Relaxed surfaces of Sc3Ti4N8 (R-3m)

Miller indices refer to the conventional cell with roughly a = 6.2 Å, c = 14.9 Å. A slab's termination, or an adsorbate's site, needn't be the most stable one. Unless it was free, the lattice is the bulk crystal's, which may come from another functional.

A (01-12) slab (24 N, 9 Sc and 12 Ti atoms), relaxed in r2SCAN with the first 15 atoms held:
45
Lattice="6.046 0 0 0 6.1605 0 0 0 25.8497" pbc="T T F"
Ti 0 0.113 11.825
Ti 3.023 0.113 11.825
N 1.482 1.535 11.764
N 4.564 1.535 11.764
Sc 0 3.194 11.825
N 1.482 4.852 11.886
N 4.564 4.852 11.886
N 0 0.081 13.879
N 3.023 0.114 13.944
Sc 1.512 1.71 13.982
Sc 4.535 1.71 13.982
N 0 3.306 14.021
Ti 1.512 4.79 13.982
Ti 4.535 4.79 13.982
N 3.023 3.34 14.085
Sc 3.023 0.005 7.424
N 1.553 4.439 7.514
N 4.493 4.439 7.514
N 1.57 1.658 7.639
N 4.476 1.658 7.639
Ti 3.023 3.08 7.636
Ti 0 3.179 7.592
N 3.023 0.1 9.643
Ti 1.501 1.556 9.59
Ti 4.545 1.556 9.59
N 3.023 3.048 9.561
N 0 3.084 9.589
Sc 1.518 4.685 9.67
Sc 4.528 4.685 9.67
N 0 0.132 9.78
Sc 3.023 0.192 16.122
Ti 3.023 3.33 16.107
Ti 0 3.361 16.13
N 1.548 4.72 16.145
N 4.499 4.72 16.145
N 1.544 1.868 16.226
N 4.502 1.868 16.226
Ti 1.477 1.77 18.131
Ti 4.57 1.77 18.131
N 0 3.269 18.24
N 3.023 0.326 18.289
N 3.023 3.252 18.322
Sc 1.487 4.899 18.279
Sc 4.559 4.899 18.279
N 0 0.382 18.522
